Relaxed structures: Rb2I3BrF2

The Br and I atoms of Rb2I3BrF2 were arranged in different patterns on the sites that they share. All patterns used one cell of 16 atoms with 8 of these sites, and the atoms and the lattice relaxed.

Rb2I3BrF2 (I4mm), relaxed in HSE06:
{"group": "I4mm", "cell": {"a": 5.997, "c": 15.882}, "sites": [["Br", "2a", 0, 0, 0.8267], ["F", "2a", 0, 0, 0.0127], ["F", "2a", 0, 0, 0.5197], ["I", "2a", 0, 0, 0.16], ["I", "2a", 0, 0, 0.3323], ["I", "2a", 0, 0, 0.6658], ["Rb", "4b", 0, 0.5, 0.4914]]}

Rb2I3BrF2 (Cmcm), Amm2 order with 50% unlike pairs, relaxed in PBEsol:
{"group": "Cmcm", "cell": {"a": 8.333, "b": 15.576, "c": 8.202}, "sites": [["Br", "4c", 0, 0.3503, 0.25], ["F", "4c", 0, 0.0366, 0.25], ["F", "4c", 0, 0.4708, 0.75], ["I", "4c", 0, 0.1435, 0.75], ["I", "4c", 0, 0.1843, 0.25], ["I", "4c", 0, 0.3198, 0.75], ["Rb", "8e", 0.2406, 0.5, 0]]}

Rb2I3BrF2 (Cmcm), Amm2 order with 50% unlike pairs, relaxed in r2SCAN:
{"group": "Cmcm", "cell": {"a": 8.398, "b": 15.777, "c": 8.281}, "sites": [["Br", "4c", 0, 0.3484, 0.25], ["F", "4c", 0, 0.0375, 0.25], ["F", "4c", 0, 0.4706, 0.75], ["I", "4c", 0, 0.1457, 0.75], ["I", "4c", 0, 0.1839, 0.25], ["I", "4c", 0, 0.3203, 0.75], ["Rb", "8e", 0.2401, 0.5, 0]]}

Rb2I3BrF2 (Pmm2), relaxed in HSE06:
{"group": "Pmm2", "cell": {"a": 4.254, "b": 8.398, "c": 7.902}, "sites": [["Br", "1c", 0.5, 0, 0.706], ["F", "1c", 0.5, 0, 0.0941], ["F", "1d", 0.5, 0.5, 0.9715], ["I", "1c", 0.5, 0, 0.3763], ["I", "1d", 0.5, 0.5, 0.3012], ["I", "1d", 0.5, 0.5, 0.6433], ["Rb", "2g", 0, 0.2482, 0.9861]]}

Rb2I3BrF2 (Pmm2), relaxed in PBEsol:
{"group": "Pmm2", "cell": {"a": 4.165, "b": 8.177, "c": 7.792}, "sites": [["Br", "1c", 0.5, 0, 0.7138], ["F", "1c", 0.5, 0, 0.0894], ["F", "1d", 0.5, 0.5, 0.9671], ["I", "1c", 0.5, 0, 0.3787], ["I", "1d", 0.5, 0.5, 0.2949], ["I", "1d", 0.5, 0.5, 0.6447], ["Rb", "2g", 0, 0.2463, 0.9879]]}

Rb2I3BrF2 (Pmm2), relaxed in r2SCAN:
{"group": "Pmm2", "cell": {"a": 4.199, "b": 8.252, "c": 7.889}, "sites": [["Br", "1c", 0.5, 0, 0.7104], ["F", "1c", 0.5, 0, 0.0909], ["F", "1d", 0.5, 0.5, 0.9691], ["I", "1c", 0.5, 0, 0.3776], ["I", "1d", 0.5, 0.5, 0.2973], ["I", "1d", 0.5, 0.5, 0.6433], ["Rb", "2g", 0, 0.2468, 0.9879]]}

Rb2I3BrF2 (Amm2), Amm2 order with 0% unlike pairs, unstable to distortion according to a learned potential, relaxed in PBEsol:
{"group": "Amm2", "cell": {"a": 8.304, "b": 8.3, "c": 15.509}, "sites": [["Br", "2a", 0, 0, 0.0874], ["Br", "2a", 0, 0, 0.9343], ["F", "2a", 0, 0, 0.239], ["F", "2a", 0, 0, 0.7511], ["F", "2b", 0.5, 0, 0.2542], ["F", "2b", 0.5, 0, 0.7541], ["I", "2a", 0, 0, 0.4165], ["I", "2a", 0, 0, 0.5938], ["I", "2b", 0.5, 0, 0.0919], ["I", "2b", 0.5, 0, 0.4162], ["I", "2b", 0.5, 0, 0.592], ["I", "2b", 0.5, 0, 0.916], ["Rb", "8f", 0.2463, 0.2499, 0.2545]]}

Rb2I3BrF2 (Amm2), Amm2 order with 0% unlike pairs, unstable to distortion according to a learned potential, relaxed in r2SCAN:
{"group": "Amm2", "cell": {"a": 8.359, "b": 8.358, "c": 15.735}, "sites": [["Br", "2a", 0, 0, 0.088], ["Br", "2a", 0, 0, 0.9374], ["F", "2a", 0, 0, 0.2401], ["F", "2a", 0, 0, 0.7519], ["F", "2b", 0.5, 0, 0.253], ["F", "2b", 0.5, 0, 0.7529], ["I", "2a", 0, 0, 0.4196], ["I", "2a", 0, 0, 0.5945], ["I", "2b", 0.5, 0, 0.0894], ["I", "2b", 0.5, 0, 0.4161], ["I", "2b", 0.5, 0, 0.5897], ["I", "2b", 0.5, 0, 0.9157], ["Rb", "8f", 0.2465, 0.2494, 0.254]]}
